Relaxed structures from a DFT study of Br on O's site in In2O3 (Ia-3)

They can include metastable forms and reference structures, such as a clean host or a free molecule. Learned potentials proposed many of the starting structures, and made any amorphous part.

A periodic cell (BrIn64O95, charge +3), relaxed in HSE06:
160
Lattice="-10.1395 0 10.1395 -10.1395 0 -10.1395 0 -10.1395 -10.1395" pbc="T T T"
O -8.96 -9.025 -16.732
O -11.723 -8.957 -16.324
In -10.146 -7.615 -15.538
In -7.591 -9.8 -15.205
O -13.631 -8.955 -14.096
O -11.235 -6.643 -14.002
O -9.028 -8.59 -13.925
O -6.285 -9.002 -13.603
In -7.602 -7.479 -12.781
In -14.864 -10.136 -12.678
In -12.656 -7.615 -12.69
In -10.487 -5.05 -12.678
O -11.206 -8.998 -11.674
O -8.951 -6.196 -11.683
O -3.916 -8.556 -11.37
O -6.169 -6.567 -11.371
O -14.051 -8.569 -11.343
O -11.727 -6.243 -11.27
O -11.262 -3.494 -11.335
O -8.445 -8.801 -11.074
In -10.234 -7.477 -10.41
In -2.541 -9.8 -10.159
In -12.67 -9.792 -10.135
In -7.6 -5.361 -10.139
In -12.669 -4.727 -10.134
In -4.828 -7.352 -9.944
Br -7.172 -8.89 -9.835
In -15.206 -7.602 -9.804
In -10.142 -2.51 -9.81
O -16.777 -8.926 -9.017
O -13.642 -6.269 -9.031
O -3.412 -6.205 -8.972
O -8.578 -3.858 -9.022
O -11.734 -1.184 -9.022
O -11.255 -8.565 -8.934
O -1.198 -8.57 -8.939
O -9.002 -6.594 -8.906
O -14.072 -3.52 -8.941
O -4.107 -8.976 -8.655
O -14.015 -9.025 -8.582
O -6.218 -6.274 -8.596
O -16.414 -6.176 -8.581
O -11.329 -3.943 -8.59
O -8.957 -1.092 -8.581
In -15.552 -10.132 -7.606
In -10.482 -10.133 -7.596
In -17.743 -7.602 -7.595
In -12.693 -7.608 -7.598
In -2.548 -7.616 -7.566
In -14.869 -5.085 -7.608
In -4.717 -5.05 -7.583
In -9.828 -5.019 -7.584
In -12.646 -2.559 -7.599
In -7.609 -2.51 -7.613
In -10.489 0 -7.602
In -7.634 -7.424 -7.432
O -8.925 -8.993 -6.667
O -6.278 -3.972 -6.663
O -11.342 -6.184 -6.643
O -1.208 -6.201 -6.613
O -16.398 -3.981 -6.594
O -13.957 -1.148 -6.599
O -6.197 -8.596 -6.394
O -3.976 -6.653 -6.271
O -14.097 -6.638 -6.27
O -9.013 -3.488 -6.273
O -11.244 -1.571 -6.269
O -11.704 -8.951 -6.187
O -16.33 -8.581 -6.248
O -18.721 -6.284 -6.164
O -13.639 -3.886 -6.191
O -3.507 -3.882 -6.173
O -6.631 -1.205 -6.171
O -8.641 -6.214 -6.107
In -10.181 -7.619 -5.4
In -15.177 -2.585 -5.371
In -5.06 -2.531 -5.429
In -7.63 -9.806 -5.073
In -12.676 -5.417 -5.073
In -2.532 -5.416 -5.061
In -7.588 -4.716 -5.076
In -12.66 -0.357 -5.053
In -17.767 -4.734 -5.049
In -10.16 -2.568 -4.751
In -15.187 -7.61 -4.736
In -5.06 -7.617 -4.733
O -13.65 -8.951 -3.964
O -6.629 -6.286 -3.986
O -16.74 -6.239 -3.998
O -1.565 -3.878 -3.958
O -8.587 -1.201 -3.972
O -9.027 -8.58 -3.89
O -11.251 -6.632 -3.876
O -11.707 -3.884 -3.949
O -6.143 -3.553 -3.903
O -16.339 -3.494 -3.862
O -14.096 -1.573 -3.864
O -3.967 -1.567 -3.874
O -6.256 -9.025 -3.568
O -14.009 -6.182 -3.507
O -3.862 -6.203 -3.517
O -19.079 -3.957 -3.482
O -8.947 -3.974 -3.534
O -11.357 -1.143 -3.517
In -7.579 -2.593 -2.675
In -12.642 -7.612 -2.571
In -15.527 -5.017 -2.565
In -2.526 -2.532 -2.557
In -9.85 -0.054 -2.602
In -4.734 0 -2.554
In -9.796 -10.136 -2.533
In -7.613 -7.6 -2.549
In -10.483 -5.079 -2.534
In -5.397 -5.104 -2.543
In -17.745 -2.514 -2.523
In -12.691 -2.548 -2.535
O -11.326 -9.025 -1.56
O -8.945 -6.175 -1.562
O -3.857 -3.983 -1.592
O -14.016 -3.946 -1.551
O -6.259 -1.226 -1.62
O -16.399 -1.086 -1.564
O -9.151 -1.631 -1.277
O -6.18 -6.626 -1.21
O -11.267 -3.513 -1.196
O -19.161 -1.548 -1.197
O -8.573 -8.924 -1.121
O -11.721 -6.266 -1.115
O -16.766 -3.846 -1.106
O -6.659 -3.823 -1.091
O -13.624 -1.186 -1.115
O -3.515 -1.18 -1.136
In -4.957 -2.592 -0.376
In -10.154 -7.599 -0.338
In -15.208 -2.506 -0.33
In -7.609 -5.41 -0.001
In -12.658 -4.694 -0.01
In -7.617 -1.261 -0.005
In -17.744 -0.318 0
In -10.253 -2.585 0.39
O -8.547 -3.821 1.095
O -11.708 -1.182 1.134
O -9.044 -6.628 1.205
O -14.094 -3.498 1.2
O -16.33 -1.545 1.199
O -6.065 -1.617 1.291
O -11.349 -3.974 1.602
O -8.956 -1.22 1.625
In -9.811 -5.101 2.548
In -12.687 -2.529 2.559
In -7.622 -2.597 2.679
In -5.317 -0.088 2.657
O -14.014 -1.11 3.506
O -9.061 -3.551 3.904
O -11.244 -1.564 3.875
O -6.608 -1.21 3.994
In -12.675 -0.348 5.068
In -10.153 -2.532 5.429
O -8.582 -1.202 6.172
O -11.34 -1.107 6.636

A periodic cell (BrIn64O95, charge +2, net moment 1 μB), relaxed in HSE06:
160
Lattice="-10.1395 0 10.1395 -10.1395 0 -10.1395 0 -10.1395 -10.1395" pbc="T T T"
In -10.475 -10.128 -17.761
O -8.945 -9.02 -16.759
O -11.705 -8.852 -16.322
In -10.084 -7.666 -15.482
In -7.576 -9.812 -15.197
O -13.644 -8.95 -14.096
O -11.316 -6.598 -14.132
O -9.009 -8.584 -13.984
O -6.263 -9.016 -13.646
In -4.726 -10.132 -12.686
In -12.663 -7.649 -12.67
In -7.593 -7.599 -12.664
In -10.481 -5.061 -12.674
O -11.325 -9.036 -11.708
O -8.954 -6.183 -11.723
O -3.958 -8.57 -11.35
O -8.57 -8.935 -11.257
O -14.085 -8.6 -11.333
O -6.202 -6.621 -11.341
O -11.708 -6.272 -11.301
O -11.251 -3.507 -11.327
In -10.142 -7.607 -10.484
In -2.519 -9.813 -10.186
In -12.675 -4.728 -10.151
In -12.672 -9.811 -10.134
In -7.628 -5.402 -10.139
In -15.184 -7.613 -9.8
In -5.127 -7.623 -9.838
In -10.141 -2.535 -9.793
O -16.75 -8.962 -9.039
O -6.66 -8.933 -9.019
O -11.255 -8.602 -8.951
O -9.05 -6.628 -8.951
O -13.635 -6.269 -9.036
O -3.571 -6.327 -9.016
O -8.59 -3.87 -9.023
O -14.097 -3.499 -8.951
O -11.699 -1.183 -9.029
O -1.158 -8.559 -8.931
O -3.943 -9.131 -8.655
O -14.002 -9.034 -8.572
O -16.408 -6.178 -8.568
O -6.295 -6.188 -8.577
O -11.349 -3.947 -8.571
O -8.939 -1.101 -8.575
In -2.754 -7.815 -7.622
In -17.693 -7.668 -7.611
In -12.672 -7.61 -7.602
In -7.632 -7.599 -7.606
In -14.852 -5.065 -7.611
In -9.818 -5.068 -7.603
In -4.775 -5.088 -7.589
In -12.675 -2.517 -7.611
In -7.622 -2.542 -7.606
Br -1.358 -5.654 -7.006
O -8.945 -9.037 -6.629
O -11.346 -6.192 -6.632
O -16.403 -3.953 -6.648
O -6.298 -3.962 -6.634
O -14 -1.086 -6.624
O -16.309 -8.593 -6.262
O -6.189 -8.567 -6.272
O -14.096 -6.627 -6.27
O -9.051 -3.503 -6.262
O -11.252 -1.511 -6.26
O -11.7 -8.961 -6.189
O -3.949 -6.644 -6.208
O -8.593 -6.269 -6.186
O -13.631 -3.86 -6.184
O -6.646 -1.195 -6.198
O -18.687 -6.292 -6.144
O -3.586 -3.853 -6.138
In -10.149 -7.607 -5.409
In -15.178 -2.534 -5.4
In -5.116 -2.504 -5.401
In -7.618 -9.792 -5.061
In -12.673 -5.406 -5.067
In -7.63 -4.735 -5.071
In -12.667 -0.34 -5.053
In -17.694 -4.701 -5.02
In -2.791 -5.289 -4.808
In -15.198 -7.598 -4.73
In -5.112 -7.639 -4.701
In -10.145 -2.529 -4.726
O -13.642 -8.936 -3.963
O -16.767 -6.264 -3.951
O -8.571 -1.191 -3.965
O -9.034 -8.579 -3.872
O -11.254 -6.628 -3.871
O -6.656 -6.269 -3.949
O -11.709 -3.868 -3.925
O -1.584 -3.848 -3.912
O -16.307 -3.489 -3.862
O -6.194 -3.513 -3.882
O -14.082 -1.566 -3.858
O -3.96 -1.558 -3.875
O -6.275 -9.044 -3.495
O -14.012 -6.175 -3.503
O -19.097 -3.949 -3.527
O -8.95 -3.946 -3.493
O -11.329 -1.113 -3.493
O -3.95 -6.248 -3.395
In -7.592 -2.526 -2.558
In -12.675 -7.604 -2.547
In -7.622 -7.623 -2.537
In -15.551 -5.069 -2.531
In -10.481 -5.069 -2.531
In -5.455 -5.059 -2.516
In -17.747 -2.527 -2.528
In -12.67 -2.53 -2.516
In -2.527 -2.502 -2.509
In -14.869 -0.015 -2.523
In -9.787 -0.003 -2.533
O -11.33 -9.017 -1.57
O -8.953 -6.193 -1.565
O -14.022 -3.957 -1.558
O -3.872 -3.955 -1.585
O -16.403 -1.121 -1.558
O -6.256 -1.115 -1.574
O -6.173 -6.668 -1.205
O -19.168 -1.567 -1.197
O -8.997 -1.544 -1.223
O -8.584 -8.944 -1.099
O -11.71 -6.267 -1.109
O -16.781 -3.876 -1.117
O -6.624 -3.868 -1.134
O -11.26 -3.511 -1.132
O -13.641 -1.213 -1.092
O -3.506 -1.193 -1.121
In -5.058 -2.533 -0.352
In -10.15 -7.605 -0.334
In -15.217 -2.545 -0.332
In -7.545 -5.447 -0.08
In -12.746 -4.786 -0.035
In -17.743 -0.353 -0.005
In -7.58 -0.318 -0.024
In -10.091 -2.464 0.286
O -8.458 -3.781 0.995
O -11.692 -1.244 1.115
O -8.935 -6.653 1.172
O -14.075 -3.544 1.215
O -16.319 -1.585 1.201
O -6.162 -1.535 1.181
O -11.322 -3.952 1.52
O -8.932 -1.097 1.551
In -9.213 -4.988 2.46
In -7.533 -2.436 2.538
In -15.546 -0.013 2.52
In -10.48 -0.006 2.543
In -12.734 -2.498 2.55
In -5.44 -0.006 2.552
O -14.022 -1.099 3.512
O -8.921 -3.44 3.867
O -11.265 -1.603 3.865
O -6.603 -1.179 3.987
In -12.676 -0.34 5.078
In -10.136 -2.525 5.41
O -8.574 -1.2 6.182
O -11.33 -1.107 6.629
In -9.794 -0.001 7.608

A periodic cell (BrIn64O95, charge +1), relaxed in HSE06:
160
Lattice="-10.1395 0 10.1395 -10.1395 0 -10.1395 0 -10.1395 -10.1395" pbc="T T T"
In -10.465 -10.123 -17.723
O -8.915 -8.975 -16.733
O -11.674 -8.936 -16.305
In -10.113 -7.576 -15.532
In -7.591 -9.815 -15.181
O -13.647 -8.943 -14.103
O -11.239 -6.633 -14.014
O -9.007 -8.615 -13.947
O -6.2 -9.075 -13.611
In -14.871 -10.133 -12.681
In -12.68 -7.606 -12.683
In -10.465 -5.084 -12.679
In -7.607 -7.85 -12.427
O -11.353 -9.025 -11.708
O -8.93 -6.233 -11.7
O -6.171 -6.655 -11.362
O -14.105 -8.571 -11.341
O -3.941 -8.585 -11.315
O -11.711 -6.26 -11.263
O -11.233 -3.518 -11.334
O -8.667 -9.024 -11.129
In -10.189 -7.584 -10.462
In -12.692 -9.794 -10.145
In -2.517 -9.8 -10.115
In -7.613 -5.41 -10.142
In -12.666 -4.724 -10.136
In -15.214 -7.605 -9.795
In -5.049 -7.604 -9.78
In -10.139 -2.529 -9.788
O -16.789 -8.93 -9.013
O -6.627 -8.94 -9.044
O -13.646 -6.258 -9.03
O -3.502 -6.26 -9.022
O -8.57 -3.867 -9.034
O -11.693 -1.193 -9.011
O -11.267 -8.576 -8.946
O -1.1 -8.57 -8.926
O -9.034 -6.63 -8.945
O -14.087 -3.502 -8.938
O -14.021 -9.024 -8.58
O -3.861 -9.02 -8.557
O -16.4 -6.176 -8.555
O -6.268 -6.183 -8.597
O -11.332 -3.954 -8.57
O -8.942 -1.099 -8.555
In -10.498 -10.132 -7.608
In -5.404 -10.119 -7.596
In -17.741 -7.573 -7.593
In -12.652 -7.593 -7.635
In -7.612 -7.607 -7.616
In -2.527 -7.603 -7.589
In -14.866 -5.06 -7.611
In -9.791 -5.067 -7.602
In -4.734 -5.072 -7.604
In -12.667 -2.533 -7.601
In -7.61 -2.538 -7.597
O -16.419 -3.868 -6.706
O -8.958 -9.026 -6.644
O -11.326 -6.179 -6.633
O -1.218 -6.176 -6.637
O -6.269 -3.963 -6.637
O -14.007 -1.108 -6.636
O -16.278 -8.625 -6.266
O -6.194 -8.565 -6.274
O -14.048 -6.652 -6.283
O -3.966 -6.635 -6.268
O -18.779 -6.137 -6.266
O -9.026 -3.512 -6.269
O -11.251 -1.564 -6.262
O -11.729 -8.939 -6.184
O -8.57 -6.273 -6.186
O -13.667 -3.888 -6.183
O -3.508 -3.87 -6.19
O -6.646 -1.208 -6.177
In -10.148 -7.605 -5.412
In -15.198 -2.505 -5.423
In -5.078 -2.544 -5.408
In -17.896 -4.348 -5.249
In -7.613 -9.787 -5.076
In -12.667 -5.411 -5.068
In -2.541 -5.41 -5.075
In -7.603 -4.738 -5.072
In -12.669 -0.333 -5.074
In -14.928 -7.866 -4.837
In -5.075 -7.603 -4.731
In -10.137 -2.547 -4.735
Br -16.973 -6.403 -4.252
O -6.631 -6.268 -3.952
O -11.714 -3.877 -3.957
O -1.572 -3.88 -3.951
O -8.579 -1.212 -3.952
O -13.52 -9.026 -3.881
O -9.032 -8.571 -3.878
O -11.27 -6.637 -3.867
O -16.332 -3.502 -3.891
O -6.185 -3.515 -3.871
O -14.096 -1.563 -3.874
O -3.946 -1.59 -3.868
O -6.269 -9.026 -3.512
O -14.047 -6.242 -3.51
O -3.869 -6.185 -3.508
O -8.948 -3.966 -3.514
O -19.112 -3.9 -3.527
O -11.346 -1.126 -3.515
In -9.787 -10.131 -2.527
In -12.65 -7.594 -2.484
In -7.602 -7.603 -2.54
In -10.478 -5.069 -2.535
In -5.409 -5.078 -2.534
In -15.472 -5.025 -2.473
In -7.606 -2.552 -2.539
In -2.531 -2.558 -2.52
In -17.74 -2.515 -2.522
In -12.666 -2.522 -2.54
In -4.69 -0.053 -2.487
In -9.838 -0.043 -2.526
O -8.944 -6.188 -1.577
O -3.871 -3.967 -1.557
O -13.983 -3.937 -1.551
O -16.402 -1.112 -1.558
O -6.268 -1.13 -1.554
O -11.32 -9.027 -1.541
O -6.187 -6.635 -1.188
O -11.258 -3.502 -1.205
O -19.158 -1.563 -1.184
O -9.025 -1.59 -1.209
O -8.562 -8.945 -1.121
O -11.694 -6.256 -1.096
O -16.754 -3.885 -1.125
O -6.629 -3.879 -1.111
O -13.646 -1.193 -1.12
O -3.485 -1.215 -1.088
In -10.124 -7.612 -0.341
In -5.063 -2.556 -0.339
In -15.205 -2.509 -0.331
In -7.607 -5.412 -0.009
In -12.669 -4.724 0.011
In -7.591 -0.384 0.018
In -17.75 -0.332 0.01
In -10.159 -2.523 0.326
O -8.59 -3.864 1.088
O -11.718 -1.189 1.114
O -9.015 -6.636 1.17
O -14.109 -3.501 1.191
O -16.337 -1.565 1.194
O -6.157 -1.547 1.188
O -11.359 -3.936 1.549
O -8.965 -1.091 1.537
In -9.848 -5.069 2.468
In -12.699 -2.526 2.526
In -7.614 -2.471 2.455
In -15.562 -0.018 2.514
O -14.032 -1.112 3.51
O -9.149 -3.332 3.767
O -11.286 -1.55 3.868
O -6.646 -1.182 3.946
In -12.655 -0.39 5.061
In -10.201 -2.482 5.435
O -8.574 -1.19 6.184
O -11.338 -1.112 6.665

A periodic cell (BrIn64O95, charge +3), relaxed in DD-r2SCAN (23.2% exact exchange):
160
Lattice="-10.079 0 10.079 -10.079 0 -10.079 0 -10.079 -10.079" pbc="T T T"
In -10.426 -10.077 -17.635
O -8.904 -8.971 -16.634
O -11.654 -8.9 -16.223
In -10.086 -7.569 -15.444
In -7.547 -9.739 -15.115
O -13.55 -8.898 -14.014
O -11.167 -6.602 -13.916
O -8.979 -8.536 -13.841
O -6.252 -8.949 -13.52
In -7.558 -7.435 -12.704
In -14.777 -10.074 -12.6
In -4.708 -10.078 -12.616
In -12.581 -7.568 -12.613
In -10.426 -5.021 -12.6
O -11.145 -8.945 -11.602
O -8.898 -6.161 -11.612
O -13.973 -8.515 -11.276
O -3.898 -8.505 -11.305
O -6.135 -6.529 -11.307
O -11.192 -3.472 -11.268
O -11.66 -6.207 -11.2
O -8.401 -8.761 -11.011
In -10.172 -7.434 -10.346
In -12.596 -9.731 -10.074
In -2.526 -9.739 -10.096
In -7.555 -5.329 -10.079
In -12.593 -4.7 -10.072
In -4.802 -7.307 -9.887
Br -7.129 -8.861 -9.781
In -10.082 -2.494 -9.75
In -15.117 -7.554 -9.746
O -16.678 -8.868 -8.965
O -13.56 -6.234 -8.979
O -8.526 -3.834 -8.97
O -11.665 -1.177 -8.969
O -11.185 -8.513 -8.876
O -1.186 -8.517 -8.884
O -8.949 -6.558 -8.852
O -3.391 -6.168 -8.919
O -13.987 -3.499 -8.883
O -4.077 -8.921 -8.603
O -13.931 -8.973 -8.529
O -6.181 -6.236 -8.547
O -16.319 -6.132 -8.529
O -11.261 -3.922 -8.538
O -8.902 -1.082 -8.529
In -15.459 -10.07 -7.559
In -12.618 -7.563 -7.55
In -14.781 -5.052 -7.561
In -12.569 -2.543 -7.551
In -7.564 -2.494 -7.566
In -10.418 -10.072 -7.549
In -17.638 -7.554 -7.549
In -2.536 -7.571 -7.52
In -9.769 -4.99 -7.538
In -4.689 -5.021 -7.539
In -7.586 -7.382 -7.391
O -8.868 -8.941 -6.626
O -1.203 -6.161 -6.574
O -11.278 -6.144 -6.604
O -16.303 -3.958 -6.554
O -6.243 -3.952 -6.625
O -13.87 -1.137 -6.558
O -6.155 -8.542 -6.355
O -16.23 -8.527 -6.212
O -14.016 -6.597 -6.233
O -3.956 -6.612 -6.234
O -8.962 -3.465 -6.236
O -11.172 -1.56 -6.232
O -11.635 -8.895 -6.146
O -18.61 -6.246 -6.123
O -8.59 -6.179 -6.07
O -13.557 -3.86 -6.149
O -3.486 -3.855 -6.133
O -6.592 -1.198 -6.129
In -10.119 -7.572 -5.368
In -5.029 -2.515 -5.397
In -15.086 -2.568 -5.337
In -7.584 -9.745 -5.041
In -12.6 -5.384 -5.042
In -2.518 -5.383 -5.031
In -17.661 -4.705 -5.018
In -7.543 -4.689 -5.046
In -12.582 -0.353 -5.02
In -15.097 -7.563 -4.707
In -5.031 -7.572 -4.705
In -10.099 -2.55 -4.721
O -16.639 -6.202 -3.977
O -6.591 -6.249 -3.964
O -8.536 -1.192 -3.952
O -13.569 -8.896 -3.943
O -8.976 -8.526 -3.863
O -11.181 -6.591 -3.851
O -11.639 -3.857 -3.928
O -1.557 -3.852 -3.936
O -6.103 -3.532 -3.878
O -16.241 -3.47 -3.836
O -14.015 -1.562 -3.837
O -3.946 -1.558 -3.848
O -6.222 -8.971 -3.542
O -3.839 -6.163 -3.494
O -13.923 -6.142 -3.483
O -8.891 -3.952 -3.512
O -18.964 -3.936 -3.458
O -11.29 -1.131 -3.491
In -7.532 -2.572 -2.666
In -12.566 -7.568 -2.557
In -15.435 -4.986 -2.551
In -9.788 -0.051 -2.58
In -9.738 -10.074 -2.517
In -7.568 -7.552 -2.532
In -5.364 -5.07 -2.527
In -10.421 -5.046 -2.519
In -17.64 -2.498 -2.507
In -12.616 -2.532 -2.519
In -2.511 -2.516 -2.54
O -11.261 -8.973 -1.55
O -8.89 -6.132 -1.551
O -3.833 -3.96 -1.581
O -6.222 -1.213 -1.612
O -16.304 -1.077 -1.554
O -13.932 -3.925 -1.54
O -9.101 -1.627 -1.274
O -6.142 -6.58 -1.203
O -11.2 -3.493 -1.191
O -19.051 -1.537 -1.191
O -8.522 -8.866 -1.11
O -11.653 -6.231 -1.105
O -16.667 -3.822 -1.097
O -6.623 -3.784 -1.075
O -13.543 -1.18 -1.105
O -3.49 -1.173 -1.126
In -4.92 -2.572 -0.37
In -10.094 -7.551 -0.334
In -15.117 -2.49 -0.327
In -7.564 -5.371 0
In -12.584 -4.667 -0.009
In -7.571 -1.295 -0.003
In -17.639 -0.315 0.001
In -10.199 -2.565 0.386
O -8.492 -3.781 1.082
O -11.643 -1.175 1.126
O -8.993 -6.581 1.2
O -14.013 -3.476 1.195
O -16.23 -1.535 1.195
O -6.022 -1.61 1.291
O -11.283 -3.951 1.593
O -8.902 -1.207 1.618
In -9.755 -5.067 2.535
In -12.613 -2.512 2.545
In -5.283 -0.086 2.641
In -7.579 -2.574 2.673
O -13.929 -1.099 3.485
O -9.012 -3.529 3.881
O -11.175 -1.555 3.85
O -6.566 -1.201 3.977
In -12.6 -0.344 5.039
In -10.094 -2.516 5.399
O -8.531 -1.196 6.133
O -11.275 -1.096 6.598

A periodic cell (BrIn64O95, charge +2, net moment 1 μB), relaxed in DD-r2SCAN (23.2% exact exchange):
160
Lattice="-10.079 0 10.079 -10.079 0 -10.079 0 -10.079 -10.079" pbc="T T T"
In -10.414 -10.067 -17.653
O -8.893 -8.967 -16.658
O -11.639 -8.802 -16.217
In -10.027 -7.617 -15.388
In -7.534 -9.751 -15.107
O -13.565 -8.897 -14.014
O -11.251 -6.56 -14.037
O -8.959 -8.53 -13.898
O -6.229 -8.965 -13.563
In -4.698 -10.071 -12.61
In -12.589 -7.605 -12.592
In -7.548 -7.554 -12.587
In -10.42 -5.034 -12.599
O -8.9 -6.144 -11.651
O -11.261 -8.987 -11.635
O -14.005 -8.55 -11.265
O -3.938 -8.517 -11.284
O -6.162 -6.582 -11.274
O -11.182 -3.486 -11.261
O -8.52 -8.879 -11.186
O -11.639 -6.237 -11.226
In -10.083 -7.562 -10.418
In -12.597 -9.754 -10.071
In -2.506 -9.753 -10.123
In -7.584 -5.37 -10.078
In -12.6 -4.701 -10.089
In -5.097 -7.579 -9.778
In -15.095 -7.568 -9.741
In -10.082 -2.52 -9.734
O -16.652 -8.906 -8.987
O -6.623 -8.878 -8.965
O -3.55 -6.293 -8.962
O -13.556 -6.235 -8.984
O -8.539 -3.845 -8.971
O -11.631 -1.178 -8.977
O -11.186 -8.552 -8.894
O -1.152 -8.505 -8.872
O -8.999 -6.589 -8.894
O -14.016 -3.478 -8.895
O -3.921 -9.079 -8.605
O -13.918 -8.984 -8.519
O -16.316 -6.137 -8.517
O -6.26 -6.149 -8.524
O -11.284 -3.927 -8.519
O -8.885 -1.091 -8.522
In -2.742 -7.77 -7.57
In -17.59 -7.621 -7.565
In -12.598 -7.565 -7.556
In -7.587 -7.554 -7.559
In -14.766 -5.035 -7.565
In -9.761 -5.038 -7.557
In -12.601 -2.502 -7.565
In -7.579 -2.527 -7.559
In -4.748 -5.058 -7.542
Br -1.341 -5.634 -6.948
O -8.89 -8.987 -6.589
O -11.281 -6.153 -6.592
O -16.31 -3.931 -6.61
O -6.263 -3.94 -6.594
O -13.915 -1.076 -6.585
O -16.21 -8.541 -6.226
O -6.15 -8.515 -6.235
O -14.016 -6.588 -6.234
O -3.932 -6.603 -6.168
O -9 -3.483 -6.225
O -11.184 -1.505 -6.224
O -6.61 -1.188 -6.159
O -11.632 -8.906 -6.148
O -18.571 -6.255 -6.104
O -8.543 -6.234 -6.145
O -13.552 -3.835 -6.145
O -3.565 -3.826 -6.1
In -10.089 -7.562 -5.375
In -15.089 -2.518 -5.366
In -5.088 -2.487 -5.368
In -7.574 -9.735 -5.029
In -12.598 -5.373 -5.036
In -17.589 -4.674 -4.99
In -7.586 -4.708 -5.04
In -12.591 -0.338 -5.022
In -2.779 -5.257 -4.776
In -15.109 -7.552 -4.702
In -5.083 -7.594 -4.669
In -10.086 -2.515 -4.698
O -13.561 -8.882 -3.942
O -16.668 -6.229 -3.929
O -6.619 -6.234 -3.926
O -11.64 -3.843 -3.903
O -1.575 -3.823 -3.893
O -6.153 -3.494 -3.857
O -8.522 -1.185 -3.945
O -8.985 -8.528 -3.845
O -11.184 -6.588 -3.845
O -16.208 -3.468 -3.837
O -14.001 -1.558 -3.832
O -3.939 -1.551 -3.849
O -6.242 -8.994 -3.471
O -13.927 -6.135 -3.481
O -18.982 -3.93 -3.505
O -8.895 -3.925 -3.47
O -11.264 -1.104 -3.47
O -3.928 -6.213 -3.369
In -12.599 -7.559 -2.532
In -7.578 -7.578 -2.52
In -15.459 -5.04 -2.516
In -10.42 -5.038 -2.514
In -5.424 -5.03 -2.499
In -17.643 -2.514 -2.512
In -12.595 -2.516 -2.499
In -7.546 -2.509 -2.544
In -2.511 -2.486 -2.493
In -14.782 -0.016 -2.507
In -9.73 -0.002 -2.519
O -11.265 -8.966 -1.559
O -8.899 -6.153 -1.555
O -3.847 -3.935 -1.578
O -6.22 -1.105 -1.566
O -13.938 -3.936 -1.55
O -16.308 -1.113 -1.548
O -6.136 -6.629 -1.198
O -19.058 -1.559 -1.19
O -8.944 -1.533 -1.222
O -8.534 -8.889 -1.087
O -11.641 -6.234 -1.098
O -16.682 -3.852 -1.106
O -6.586 -3.841 -1.124
O -11.193 -3.492 -1.122
O -13.561 -1.209 -1.081
O -3.486 -1.187 -1.111
In -10.091 -7.561 -0.328
In -15.127 -2.531 -0.329
In -5.029 -2.517 -0.35
In -7.502 -5.411 -0.079
In -12.676 -4.763 -0.036
In -17.638 -0.351 -0.004
In -7.534 -0.315 -0.025
In -10.028 -2.444 0.279
O -8.409 -3.753 0.985
O -11.623 -1.242 1.106
O -8.886 -6.612 1.167
O -13.991 -3.525 1.209
O -16.219 -1.578 1.197
O -6.123 -1.526 1.175
O -11.25 -3.926 1.506
O -8.877 -1.085 1.54
In -9.156 -4.957 2.445
In -12.662 -2.482 2.538
In -7.491 -2.419 2.523
In -15.455 -0.012 2.506
In -10.418 -0.007 2.529
In -5.409 -0.006 2.538
O -13.94 -1.088 3.493
O -8.873 -3.417 3.842
O -11.197 -1.595 3.84
O -6.565 -1.174 3.968
In -12.601 -0.338 5.049
In -10.077 -2.512 5.377
O -8.524 -1.196 6.144
O -11.265 -1.097 6.59
In -9.737 -0.002 7.564
